Relaxed point defects in Ba2TiPbO6 (Fm-3m)

Each is one defect in a periodic cell, named by the atoms that it adds and removes. Nearby atoms may have rearranged, and its site needn't be the most stable one. Unless it was free, the lattice is the bulk crystal's, which may come from another functional.

One O vacancy (Ba12O35Pb6Ti6), relaxed in r2SCAN+rVV10:
59
Lattice="8.2408 4.1204 -4.1204 4.1204 -8.2408 -4.1204 -16.4816 20.6021 4.1204" pbc="T T T"
O 8.28 0.014 -6.238
Ba 6.138 2.014 -6.208
O 8.242 -4.091 -6.114
O 4.118 -1.97 -4.154
O 2.145 0.03 -4.164
O 6.091 0.061 -4.174
O 4.334 -6.346 -4.12
Pb 4.138 -4.151 -4.124
Ti 4.116 -0.014 -4.121
O 4.122 1.993 -4.15
O 1.913 4.13 -4.13
Pb 4.052 4.119 -4.119
O 6.288 4.12 -4.12
Ti 8.075 4.118 -4.118
O -0.051 6.088 -4.142
O 4.145 6.252 -4.098
Pb -0.005 8.235 -4.145
O 2.18 8.215 -4.097
Ti 4.103 8.228 -4.137
O 0.039 10.359 -4.135
O -1.94 12.338 -4.095
Ti -0.017 12.378 -4.107
O -0.053 4.11 -2.164
O -4.123 8.274 -2.151
O -3.917 16.474 -2.215
Ba 2.065 -2.146 -2.144
Ba -2.137 2.111 -2.111
Ba 2.039 2.149 -2.149
Ba -2.093 6.173 -2.082
Ba -6.214 10.323 -2.053
Ba -2.074 10.283 -2.074
O 0.025 12.339 -2.132
Ba 2.046 6.194 -2.042
O -0.001 8.238 -2.009
O -4.171 12.383 -1.967
Ba -2.102 14.331 -1.969
Ba -6.284 14.367 -2.006
Ba -6.223 18.57 -2.014
O 0.214 -0.001 -1.895
O -4.027 4.119 -1.857
O -6.27 16.535 -0.061
O -4.067 6.082 0.038
Pb -4.103 8.245 0.03
O -8.148 10.098 0.001
O -4.173 10.405 0.01
Pb -8.573 12.36 0.001
O -6.18 12.369 -0.008
Ti -4.266 12.36 0.001
O -8.203 14.624 -0.005
O -10.216 16.525 -0.03
Ti -8.246 16.482 0.014
O -8.242 18.491 0.003
Pb -8.245 20.627 0.006
O -8.037 22.817 0.007
O -2.096 4.055 0.078
O -6.216 8.163 0.065
O -12.324 20.607 1.857
Ba -10.297 14.505 2.146
O -12.308 16.444 2.159
